Relaxed structures from a DFT study of an O vacancy near the interface of nitrided SiO2 on the polar faces of 4H-SiC

They can include metastable forms and reference structures, such as a clean host or a free molecule. Learned potentials proposed many of the starting structures, and made any amorphous part.

A periodic cell (C83H3N13O61Si122, charge +2), relaxed in r2SCAN:
282
Lattice="11.0972 0 0 -0.4268 11.089 0 -0.4669 -0.38 26.8402" pbc="T T T"
C 7.985 0.704 0.55
C 2.03 2.06 0.708
C 6.341 6.513 0.73
C 3.289 7.284 0.662
C 0.209 7.942 0.652
C 10.133 2.939 0.79
N 5.006 1.378 0.922
C 1.218 5.055 0.856
N 8.373 8.786 0.876
N 5.406 9.567 0.857
N 2.452 10.25 0.93
N 10.544 10.971 0.89
N 7.097 3.606 0.966
N 4.195 4.283 0.965
N 9.249 5.821 0.995
Si 7.104 10.008 1.242
Si 1.579 0.325 1.346
Si 9.731 1.137 1.3
Si 6.68 1.904 1.347
Si 5.027 7.85 1.256
Si 1.995 8.547 1.3
Si 10.047 9.286 1.271
Si 4.14 10.758 1.347
Si 3.759 2.589 1.352
Si 0.766 3.331 1.416
Si 8.779 4.134 1.418
Si 5.843 4.777 1.42
Si 2.947 5.514 1.409
Si -0.158 6.247 1.442
Si 8.048 7.073 1.383
C 1.579 0.38 3.243
C 9.685 1.135 3.21
C 6.709 1.859 3.242
C 4.994 7.771 3.184
C 1.994 8.495 3.211
C 10.127 9.237 3.197
C 7.129 10.028 3.178
C 4.143 10.734 3.241
C 3.713 2.594 3.256
C 0.747 3.334 3.289
C 8.832 4.088 3.293
C 5.856 4.829 3.295
C 2.883 5.564 3.285
C -0.118 6.286 3.303
C 7.98 7.055 3.267
Si 6.699 8.296 3.839
Si 3.711 9.005 3.841
Si 8.839 10.487 3.828
Si 6.277 0.141 3.862
Si 3.288 0.871 3.877
Si 0.301 1.606 3.873
Si 8.407 2.354 3.878
Si 5.425 3.092 3.889
Si 2.454 3.83 3.903
Si 10.547 4.561 3.909
Si 7.557 5.327 3.908
Si 4.583 6.063 3.892
Si 1.591 6.785 3.888
Si 9.691 7.535 3.886
Si 0.724 9.738 3.851
C 8.837 10.485 5.747
C 6.277 0.142 5.773
C 3.292 0.878 5.782
C 0.3 1.611 5.777
C 8.41 2.354 5.783
C 5.428 3.097 5.79
C 2.445 3.836 5.799
C 10.548 4.568 5.8
C 7.558 5.322 5.801
C 4.577 6.063 5.794
C 1.587 6.79 5.791
C 9.69 7.533 5.785
C 6.696 8.282 5.758
C 3.714 9.007 5.76
C 0.729 9.741 5.762
Si 1.585 0.378 6.379
Si 9.688 1.117 6.379
Si 6.703 1.865 6.402
Si 3.724 2.603 6.404
Si 0.734 3.338 6.398
Si 8.834 4.083 6.399
Si 5.851 4.825 6.411
Si 2.871 5.564 6.409
Si -0.125 6.3 6.397
Si 7.978 7.048 6.397
Si 4.995 7.787 6.396
Si 2.011 8.515 6.391
Si 10.118 9.258 6.379
Si 7.127 10 6.379
Si 4.145 10.733 6.39
C 1.59 0.382 8.28
C 9.687 1.119 8.281
C 6.7 1.872 8.31
C 3.726 2.611 8.303
C 0.733 3.341 8.3
C 8.832 4.087 8.293
C 5.849 4.824 8.317
C 2.869 5.562 8.311
C -0.129 6.3 8.295
C 7.977 7.043 8.303
C 4.993 7.783 8.301
C 2.01 8.517 8.299
C 10.117 9.26 8.283
C 7.124 9.998 8.286
C 4.147 10.737 8.304
Si -0.117 -0.105 8.884
Si 7.975 0.631 8.902
Si 4.992 1.378 8.936
Si 2.026 2.105 8.895
Si 10.106 2.852 8.883
Si 7.134 3.6 8.937
Si 4.146 4.334 8.948
Si 1.159 5.079 8.912
Si 9.263 5.807 8.921
Si 6.266 6.552 8.933
Si 3.29 7.286 8.933
Si 0.297 8.023 8.908
Si 8.406 8.772 8.903
Si 5.42 9.498 8.928
Si 2.439 10.24 8.91
C -0.108 -0.099 10.797
C 7.965 0.632 10.816
C 2.032 2.104 10.796
C 10.105 2.848 10.779
C 1.155 5.08 10.823
C 9.263 5.805 10.837
C 6.262 6.554 10.846
C 3.279 7.285 10.847
C 0.288 8.02 10.815
C 8.404 8.778 10.805
C 2.443 10.233 10.831
C 4.985 1.387 10.857
C 7.145 3.607 10.857
C 4.149 4.344 10.871
C 5.414 9.491 10.851
Si 9.681 1.122 11.343
Si 0.73 3.333 11.309
Si 1.612 0.384 11.39
Si 6.697 1.886 11.448
Si 7.975 7.05 11.42
Si 1.988 8.506 11.438
Si 10.114 9.265 11.388
Si 7.119 9.993 11.434
Si 3.706 2.634 11.495
Si 8.865 4.082 11.472
Si 5.866 4.835 11.494
Si 2.856 5.567 11.488
Si -0.135 6.298 11.461
Si 4.975 7.763 11.5
Si 4.149 10.738 11.456
C 0.729 3.291 13.163
C 9.69 1.108 13.283
C 6.705 1.889 13.334
C 7.981 7.064 13.287
C 1.964 8.522 13.319
C 10.112 9.291 13.285
C 1.628 0.386 13.418
C 3.686 2.668 13.437
C 8.922 4.067 13.446
C 5.905 4.846 13.424
C 2.826 5.576 13.403
C -0.135 6.306 13.391
C 7.119 10.003 13.361
C 4.146 10.732 13.355
Si 0.312 1.606 13.549
C 4.947 7.748 13.458
Si 8.829 10.478 13.845
Si 6.271 0.161 13.946
Si 8.423 2.349 13.938
Si 9.659 7.581 13.906
Si 0.7 9.744 13.946
Si 3.364 0.92 14.005
Si 5.446 3.139 14.028
Si 2.273 3.895 14.036
Si -0.368 4.532 14.012
Si 7.652 5.357 13.969
Si 1.554 6.815 14.034
Si 6.685 8.254 13.985
Si 3.652 9.016 13.963
Si 4.542 5.977 14.079
C 0.986 4.245 15.545
H 6.718 8.268 15.466
O 3.68 0.948 15.625
O 8.544 2.002 15.558
O 7.95 5.552 15.57
N 9.459 7.873 15.616
O 3.309 9.041 15.569
N 6.371 0.343 15.703
O 4.473 5.598 15.705
N 0.559 9.612 15.692
O 8.841 10.545 15.654
N 5.442 3.059 15.786
N 1.487 6.958 15.8
H 0.701 3.274 15.978
Si 7.983 0.641 16.234
Si 5.098 1.421 16.318
Si 1.897 8.573 16.254
Si 10.073 9.299 16.31
Si 8.92 6.493 16.485
Si 5.001 4.446 16.76
Si 0.801 5.665 16.786
O 10.249 5.683 16.873
O 6.122 5.152 17.687
O 8.062 6.989 17.724
O 8.008 0.694 17.793
O 3.906 3.855 17.839
O 2.135 8.648 17.8
O 4.876 1.439 17.916
O 10.051 9.293 17.913
O 1.176 5.734 18.406
Si 6.812 6.351 18.528
O 5.804 7.586 18.749
O 0.174 0.495 18.805
Si 3.931 2.498 18.755
O 2.41 1.947 18.905
Si 7.613 0.17 19.29
Si 10.021 10.245 19.261
O 5.904 10.267 19.269
Si 2.282 8.887 19.372
Si 1.592 0.749 19.598
O 8.485 10.388 19.64
O 2.02 10.464 19.578
Si 5.381 8.784 19.748
O 7.448 5.75 19.868
Si 0.652 6.295 19.889
O 3.785 8.68 19.879
O 10.124 6.082 19.968
O 1.236 7.819 19.997
O 7.533 1.53 20.131
O 4.549 2.655 20.22
Si 8.809 5.409 20.677
O -0.403 9.754 20.656
O 8.927 3.78 20.757
O 1.201 0.952 21.166
O 6.022 8.479 21.18
Si 7.944 2.602 21.296
O 1.195 5.624 21.274
Si 5.129 2.516 21.727
O 6.552 3.292 21.771
Si 0.165 10.694 21.883
O 7.577 10.393 22.113
O 5.47 0.988 22.163
O 8.597 6.007 22.152
O 8.658 1.79 22.501
Si 6.578 9.183 22.511
O 4.033 3.046 22.761
O 1.304 9.972 22.768
O 10.484 -0.036 22.862
Si 1.312 5.748 22.896
Si 8.926 0.274 23.021
O 7.388 8.088 23.319
O 1.874 4.336 23.418
Si 7.759 6.534 23.419
O 2.352 6.893 23.374
O 5.379 9.798 23.395
Si 5.3 0.225 23.589
O 6.416 5.652 23.633
O -0.068 6.076 23.671
O 3.738 0.217 23.902
Si 3.197 3.639 24.002
Si 2.05 10.353 24.164
O 8.531 -0.043 24.569
O 4.593 7.289 24.623
O 4.201 4.665 24.745
O 8.668 6.5 24.733
Si 2.993 7.486 24.733
O 6.112 0.934 24.815
Si 5.308 5.839 24.79
O 2.558 9.018 24.889
O 2.63 2.542 25.048
Si 10.159 6.029 25.041
O 1.516 0.116 25.134
O -0.056 2.131 25.196
O 8.287 2.349 25.333
O 10.008 4.456 25.445
Si 7.581 0.872 25.526
Si 1.425 1.645 25.67
Si 9.745 2.902 25.807
O 2.546 6.677 26.083
O -0.282 7.131 26.08
O 6.128 5.862 26.18
H 0.797 4.676 26.605

A periodic cell (C83H3N13O61Si122, charge +2), relaxed in HSE06:
282
Lattice="11.0972 0 0 -0.4268 11.089 0 -0.4669 -0.38 26.8402" pbc="T T T"
C 7.99 0.708 0.572
C 2.034 2.07 0.737
C 3.292 7.3 0.703
C 0.207 7.952 0.694
C 10.132 2.947 0.823
C 6.339 6.527 0.766
C 1.215 5.067 0.885
N 8.375 8.795 0.913
N 5.408 9.574 0.894
N 10.547 10.979 0.922
N 5.009 1.385 0.954
N 7.099 3.615 0.996
N 4.197 4.292 0.998
N 9.25 5.833 1.032
N 2.454 10.257 0.963
Si 9.734 1.141 1.331
Si 5.029 7.863 1.306
Si 1.994 8.558 1.345
Si 10.048 9.296 1.313
Si 7.105 10.014 1.279
Si 1.581 0.331 1.379
Si 6.683 1.911 1.375
Si 3.764 2.598 1.387
Si 0.768 3.341 1.446
Si 2.949 5.525 1.441
Si 8.048 7.085 1.422
Si 4.142 10.766 1.386
Si 8.778 4.145 1.453
Si 5.845 4.786 1.454
Si -0.159 6.258 1.485
C 9.687 1.142 3.233
C 4.995 7.782 3.219
C 1.995 8.504 3.243
C 10.128 9.246 3.226
C 7.131 10.037 3.206
C 1.582 0.387 3.268
C 6.713 1.865 3.264
C 3.716 2.6 3.281
C 0.749 3.342 3.312
C 8.834 4.096 3.32
C 5.859 4.837 3.321
C 2.885 5.573 3.311
C -0.118 6.296 3.336
C 7.979 7.065 3.297
C 4.145 10.741 3.271
Si 6.279 0.149 3.891
Si 3.291 0.878 3.903
Si 0.303 1.613 3.895
Si 8.41 2.361 3.901
Si 5.43 3.099 3.911
Si 2.457 3.838 3.924
Si 10.55 4.568 3.932
Si 7.559 5.337 3.933
Si 4.586 6.072 3.917
Si 1.594 6.795 3.916
Si 9.691 7.546 3.913
Si 6.7 8.307 3.872
Si 3.712 9.014 3.874
Si 0.725 9.746 3.88
Si 8.841 10.494 3.855
C 6.279 0.147 5.795
C 3.295 0.882 5.801
C 0.303 1.615 5.79
C 8.414 2.359 5.797
C 5.436 3.103 5.803
C 2.451 3.843 5.811
C 10.55 4.575 5.814
C 7.559 5.332 5.816
C 4.583 6.072 5.808
C 1.59 6.799 5.809
C 9.689 7.544 5.803
C 6.697 8.291 5.783
C 3.715 9.013 5.785
C 0.731 9.744 5.782
C 8.838 10.488 5.764
Si 1.586 0.379 6.393
Si 9.692 1.118 6.391
Si 6.71 1.869 6.418
Si 3.733 2.61 6.412
Si 0.738 3.343 6.407
Si 8.834 4.091 6.406
Si 5.854 4.833 6.425
Si 2.879 5.572 6.415
Si -0.127 6.311 6.405
Si 7.979 7.057 6.416
Si 4.997 7.794 6.419
Si 2.012 8.522 6.417
Si 10.12 9.266 6.404
Si 7.13 10.008 6.404
Si 4.146 10.738 6.413
C 1.591 0.376 8.28
C 9.692 1.114 8.278
C 6.709 1.871 8.319
C 3.74 2.614 8.299
C 0.739 3.347 8.297
C 8.828 4.096 8.287
C 5.85 4.831 8.324
C 2.882 5.573 8.303
C -0.133 6.315 8.289
C 7.979 7.051 8.318
C 4.996 7.789 8.321
C 2.012 8.521 8.323
C 10.121 9.268 8.305
C 7.128 10.005 8.307
C 4.147 10.736 8.321
Si -0.11 -0.095 8.91
Si 7.989 0.638 8.926
Si 5.001 1.376 8.94
Si 2.041 2.093 8.875
Si 10.096 2.847 8.859
Si 7.132 3.601 8.936
Si 4.147 4.338 8.947
Si 1.167 5.106 8.879
Si 9.267 5.811 8.921
Si 6.27 6.556 8.945
Si 0.298 8.028 8.926
Si 8.41 8.779 8.92
Si 5.425 9.504 8.947
Si 2.437 10.246 8.941
Si 3.293 7.29 8.95
C 2.053 2.089 10.743
C 10.09 2.845 10.721
C -0.098 -0.088 10.82
C 7.994 0.641 10.838
C 4.997 1.376 10.849
C 7.137 3.605 10.844
C 1.168 5.12 10.75
C 9.266 5.805 10.834
C 0.287 8.022 10.84
C 8.411 8.783 10.819
C 4.148 4.344 10.87
C 6.267 6.556 10.856
C 3.283 7.285 10.872
C 5.422 9.492 10.867
C 2.432 10.243 10.863
Si 0.739 3.349 11.134
Si 9.721 1.148 11.404
Si 6.704 1.88 11.441
Si 8.863 4.067 11.432
Si 7.984 7.053 11.418
Si 10.12 9.28 11.4
Si 7.131 10.007 11.443
Si 1.602 0.42 11.462
Si 3.71 2.616 11.46
Si 5.864 4.833 11.485
Si 2.844 5.558 11.482
Si -0.126 6.285 11.451
Si 4.981 7.765 11.511
Si 1.989 8.512 11.457
Si 4.147 10.733 11.462
C 0.744 3.351 12.867
C 9.754 1.164 13.328
C 6.696 1.883 13.329
C 7.991 7.062 13.291
C 10.12 9.297 13.304
C 3.696 2.637 13.384
C 8.902 4.04 13.376
C 5.907 4.841 13.417
C 2.813 5.534 13.448
C -0.142 6.261 13.422
C 1.958 8.515 13.36
C 7.14 10.016 13.372
C 4.151 10.714 13.367
C 1.611 0.456 13.45
C 4.952 7.741 13.473
Si 8.86 10.533 13.836
Si 6.274 0.161 13.944
Si 0.38 1.862 13.874
Si 8.425 2.331 13.916
Si 2.219 3.762 13.883
Si -0.38 4.394 13.873
Si 7.668 5.336 13.926
Si 9.674 7.576 13.9
Si 0.704 9.802 13.944
Si 3.358 0.907 13.994
Si 5.435 3.131 14.003
Si 1.538 6.777 14.016
Si 6.701 8.261 13.98
Si 3.658 9.008 13.976
Si 4.546 5.963 14.081
C 0.737 3.349 15.189
O 8.002 5.496 15.538
H 6.746 8.263 15.463
O 3.695 0.954 15.615
O 8.515 2.027 15.554
N 9.5 7.842 15.636
O 3.316 9.024 15.606
N 6.372 0.351 15.706
O 4.501 5.622 15.717
N 0.55 9.603 15.697
O 8.852 10.543 15.667
N 5.43 3.072 15.769
N 1.494 6.928 15.844
Si 7.981 0.666 16.222
Si 1.888 8.618 16.249
Si 5.1 1.437 16.302
H 0.715 3.282 16.281
Si 10.044 9.325 16.295
Si 8.933 6.449 16.438
Si 5.019 4.454 16.748
O 10.312 5.604 16.826
Si 0.704 6.099 17.057
O 6.143 5.153 17.693
O 8.162 6.876 17.746
O 8.03 0.724 17.781
O 3.922 3.888 17.845
O 1.97 8.575 17.826
O 4.883 1.471 17.906
O 10.029 9.319 17.906
Si 6.854 6.334 18.531
O 1.138 5.893 18.566
Si 3.948 2.524 18.749
O 5.915 7.627 18.712
O 0.209 0.516 18.775
O 2.424 1.982 18.896
O 5.945 10.298 19.247
Si 10.034 10.289 19.241
Si 7.636 0.221 19.275
Si 2.296 8.919 19.367
O 2.065 10.498 19.531
Si 1.616 0.773 19.575
O 3.828 8.683 19.724
Si 5.428 8.812 19.696
O 8.515 10.467 19.654
O 7.447 5.776 19.908
O 7.533 1.579 20.115
O 10.111 6.176 20.081
Si 0.623 6.42 20.097
O 1.299 7.893 20.141
O 4.542 2.675 20.227
O -0.377 9.79 20.627
Si 8.789 5.439 20.743
O 8.93 3.814 20.782
O 1.226 0.966 21.141
O 5.985 8.518 21.163
Si 7.933 2.631 21.298
O 1.174 5.663 21.396
Si 5.117 2.556 21.736
O 6.543 3.327 21.761
Si 0.167 10.727 21.87
O 7.565 10.406 22.11
O 5.464 1.038 22.191
O 8.579 6.008 22.218
O 8.63 1.807 22.499
Si 6.554 9.206 22.497
O 10.468 0.003 22.818
O 4.024 3.103 22.765
O 1.291 10.016 22.777
Si 8.91 0.293 23.015
Si 1.3 5.765 23.021
O 7.355 8.103 23.299
O 2.337 6.916 23.449
O 5.359 9.826 23.375
O 1.866 4.348 23.494
Si 7.739 6.563 23.47
Si 5.297 0.252 23.604
O 6.409 5.672 23.687
O -0.087 6.091 23.757
O 3.734 0.245 23.905
Si 3.206 3.652 24.04
Si 2.042 10.391 24.175
O 8.532 -0.032 24.561
O 4.589 7.313 24.648
O 6.121 0.927 24.834
O 4.2 4.684 24.779
Si 5.296 5.864 24.836
O 8.652 6.568 24.778
Si 2.998 7.531 24.787
O 2.557 9.061 24.897
O 1.508 0.151 25.142
O 2.653 2.545 25.075
Si 10.122 6.053 25.116
O -0.036 2.19 25.232
O 8.302 2.34 25.357
Si 7.591 0.868 25.547
O 9.953 4.479 25.488
Si 1.433 1.671 25.704
Si 9.743 2.916 25.847
O 2.559 6.733 26.134
O -0.298 7.143 26.142
O 6.104 5.895 26.223
H 0.786 4.691 26.636

A periodic cell (C83H3N13O61Si122, charge +1, net moment 1 μB), relaxed in HSE06:
282
Lattice="11.0972 0 0 -0.4268 11.089 0 -0.4669 -0.38 26.8402" pbc="T T T"
C 7.987 0.707 0.571
C 2.03 2.072 0.733
C 3.286 7.301 0.703
C 0.201 7.952 0.693
C 10.128 2.947 0.821
C 6.333 6.526 0.766
C 1.211 5.068 0.883
N 8.371 8.794 0.912
N 5.404 9.574 0.893
N 10.542 10.978 0.92
N 5.005 1.385 0.952
N 7.094 3.615 0.995
N 4.193 4.292 0.997
N 9.244 5.832 1.032
N 2.449 10.257 0.963
Si 9.729 1.141 1.33
Si 5.024 7.862 1.305
Si 1.989 8.557 1.346
Si 10.043 9.295 1.313
Si 7.101 10.013 1.278
Si 1.577 0.332 1.375
Si 6.679 1.91 1.374
Si 3.76 2.598 1.385
Si 0.764 3.341 1.444
Si 2.944 5.525 1.44
Si 8.043 7.084 1.422
Si 4.138 10.765 1.385
Si 8.773 4.144 1.453
Si 5.84 4.785 1.454
Si -0.164 6.257 1.484
C 9.682 1.14 3.231
C 4.99 7.78 3.217
C 1.99 8.503 3.243
C 10.124 9.245 3.224
C 7.126 10.036 3.204
C 1.577 0.386 3.265
C 6.708 1.863 3.262
C 3.712 2.599 3.279
C 0.745 3.341 3.309
C 8.829 4.094 3.318
C 5.854 4.836 3.32
C 2.881 5.572 3.309
C -0.122 6.294 3.334
C 7.974 7.064 3.296
C 4.14 10.74 3.269
Si 6.274 0.147 3.891
Si 3.286 0.877 3.903
Si 0.299 1.611 3.894
Si 8.405 2.359 3.901
Si 5.426 3.097 3.911
Si 2.453 3.837 3.924
Si 10.545 4.567 3.932
Si 7.554 5.335 3.934
Si 4.581 6.07 3.917
Si 1.589 6.793 3.917
Si 9.686 7.544 3.914
Si 6.696 8.305 3.872
Si 3.707 9.012 3.875
Si 0.721 9.745 3.881
Si 8.836 10.492 3.855
C 6.274 0.144 5.792
C 3.291 0.879 5.797
C 0.299 1.612 5.786
C 8.409 2.356 5.794
C 5.432 3.1 5.801
C 2.447 3.84 5.808
C 10.546 4.573 5.811
C 7.554 5.329 5.814
C 4.579 6.069 5.806
C 1.586 6.795 5.807
C 9.684 7.541 5.8
C 6.692 8.288 5.781
C 3.71 9.009 5.783
C 0.726 9.741 5.779
C 8.834 10.485 5.761
Si 1.582 0.376 6.394
Si 9.687 1.115 6.391
Si 6.705 1.866 6.42
Si 3.728 2.607 6.414
Si 0.734 3.34 6.408
Si 8.83 4.088 6.408
Si 5.85 4.83 6.427
Si 2.875 5.569 6.418
Si -0.131 6.307 6.407
Si 7.974 7.054 6.419
Si 4.992 7.79 6.422
Si 2.007 8.518 6.42
Si 10.115 9.262 6.406
Si 7.126 10.004 6.405
Si 4.142 10.735 6.414
C 1.587 0.371 8.275
C 9.687 1.109 8.273
C 6.704 1.868 8.315
C 3.736 2.611 8.296
C 0.734 3.343 8.293
C 8.823 4.092 8.284
C 5.846 4.827 8.322
C 2.878 5.569 8.301
C -0.137 6.31 8.286
C 7.975 7.046 8.316
C 4.991 7.784 8.319
C 2.007 8.516 8.32
C 10.117 9.263 8.301
C 7.123 9.999 8.303
C 4.143 10.732 8.317
Si -0.114 -0.1 8.912
Si 7.984 0.632 8.926
Si 4.996 1.371 8.941
Si 2.037 2.088 8.876
Si 10.091 2.843 8.859
Si 7.128 3.598 8.939
Si 1.163 5.103 8.883
Si 9.263 5.807 8.927
Si 0.293 8.022 8.931
Si 8.406 8.774 8.923
Si 5.42 9.498 8.949
Si 2.433 10.241 8.942
Si 4.143 4.334 8.953
Si 6.265 6.552 8.95
Si 3.288 7.284 8.957
C 2.05 2.082 10.736
C 10.084 2.838 10.714
C 1.165 5.116 10.747
C -0.103 -0.095 10.814
C 7.987 0.634 10.831
C 4.992 1.37 10.844
C 7.133 3.6 10.841
C 9.264 5.8 10.834
C 0.282 8.014 10.838
C 8.406 8.777 10.816
C 4.144 4.34 10.87
C 6.262 6.552 10.856
C 3.278 7.278 10.872
C 5.417 9.486 10.864
C 2.429 10.236 10.854
Si 0.734 3.344 11.13
Si 9.715 1.139 11.401
Si 6.699 1.875 11.441
Si 8.861 4.062 11.437
Si 7.981 7.047 11.425
Si 10.116 9.273 11.405
Si 7.125 10 11.444
Si 1.6 0.411 11.462
Si 3.705 2.611 11.462
Si 5.862 4.828 11.493
Si 2.837 5.551 11.498
Si -0.126 6.277 11.469
Si 4.974 7.759 11.518
Si 1.983 8.506 11.464
Si 4.141 10.727 11.463
C 0.738 3.342 12.857
C 9.743 1.15 13.312
C 6.691 1.877 13.324
C 7.989 7.057 13.29
C 1.951 8.512 13.35
C 10.114 9.29 13.299
C 1.609 0.444 13.432
C 3.693 2.629 13.379
C 8.9 4.032 13.371
C 5.908 4.837 13.42
C -0.138 6.251 13.426
C 7.131 10.007 13.366
C 4.146 10.71 13.361
C 2.805 5.523 13.452
C 4.944 7.737 13.474
Si 8.853 10.522 13.836
Si 6.268 0.154 13.942
Si 0.371 1.841 13.854
Si 8.423 2.324 13.909
Si 2.207 3.746 13.888
Si -0.379 4.378 13.883
Si 7.677 5.334 13.943
Si 9.674 7.567 13.913
Si 0.698 9.794 13.95
Si 3.352 0.9 13.991
Si 5.431 3.128 14.002
Si 6.695 8.251 13.982
Si 3.641 9.005 13.985
Si 4.538 5.956 14.085
Si 1.541 6.783 14.069
C 0.718 3.272 15.169
O 8.511 2.024 15.543
O 8.036 5.499 15.541
H 6.738 8.26 15.464
O 3.696 0.959 15.609
N 9.49 7.842 15.632
O 3.292 9.054 15.6
N 6.371 0.348 15.702
O 4.52 5.625 15.718
N 0.535 9.627 15.695
O 8.831 10.543 15.655
N 5.432 3.072 15.768
N 1.497 6.965 15.837
Si 7.984 0.658 16.21
Si 5.1 1.436 16.299
H 0.704 3.204 16.255
Si 1.865 8.601 16.261
Si 10.048 9.307 16.295
Si 9.03 6.407 16.454
Si 5.037 4.461 16.751
O 10.378 5.579 16.785
Si 0.915 5.738 16.976
O 6.167 5.162 17.685
O 8.224 6.841 17.75
O 8.03 0.74 17.77
O 1.986 8.707 17.831
O 4.89 1.467 17.905
O 3.961 3.893 17.861
O 9.994 9.341 17.904
Si 6.901 6.338 18.514
O 1.135 5.968 18.587
O 5.98 7.65 18.689
O 0.275 0.501 18.764
Si 3.973 2.531 18.756
O 2.452 1.996 18.93
Si 10.058 10.305 19.23
Si 7.655 0.255 19.272
O 5.983 10.311 19.26
Si 2.326 8.946 19.375
Si 1.654 0.779 19.602
O 2.131 10.526 19.633
O 3.867 8.681 19.697
Si 5.463 8.815 19.677
O 8.555 10.55 19.677
O 7.451 5.782 19.915
O 7.532 1.616 20.11
O 10.111 6.235 20.115
Si 0.637 6.468 20.058
O 4.582 2.683 20.23
O 1.335 7.942 20.174
O -0.372 9.796 20.625
Si 8.806 5.471 20.741
O 8.947 3.84 20.794
O 1.207 0.987 21.156
O 6.005 8.512 21.153
Si 7.951 2.655 21.297
O 1.167 5.705 21.384
Si 5.137 2.568 21.742
O 6.563 3.338 21.791
Si 0.168 10.73 21.864
O 7.561 10.412 22.113
O 5.473 1.048 22.198
O 8.568 6.016 22.228
O 8.648 1.811 22.49
Si 6.553 9.208 22.489
O 10.47 -0.012 22.827
O 4.034 3.111 22.767
O 1.292 10.024 22.78
Si 8.915 0.296 23.007
Si 1.294 5.785 22.994
O 7.345 8.115 23.316
O 5.35 9.826 23.362
O 1.865 4.366 23.471
Si 7.731 6.572 23.471
O 2.332 6.927 23.455
Si 5.296 0.253 23.6
O 6.398 5.685 23.691
O -0.087 6.098 23.759
O 3.735 0.252 23.911
Si 3.198 3.667 24.025
Si 2.041 10.398 24.172
O 8.536 -0.021 24.558
O 4.582 7.325 24.669
O 6.118 0.919 24.839
O 4.186 4.697 24.779
Si 5.286 5.873 24.838
O 8.645 6.57 24.783
Si 2.988 7.539 24.79
O 2.553 9.071 24.906
O 1.509 0.159 25.144
O 2.64 2.562 25.065
Si 10.118 6.058 25.108
O -0.044 2.192 25.231
O 8.292 2.346 25.36
Si 7.589 0.869 25.543
O 9.948 4.484 25.489
Si 1.429 1.68 25.697
Si 9.736 2.921 25.844
O 2.545 6.739 26.137
O -0.304 7.145 26.142
O 6.097 5.89 26.226
H 0.781 4.693 26.634
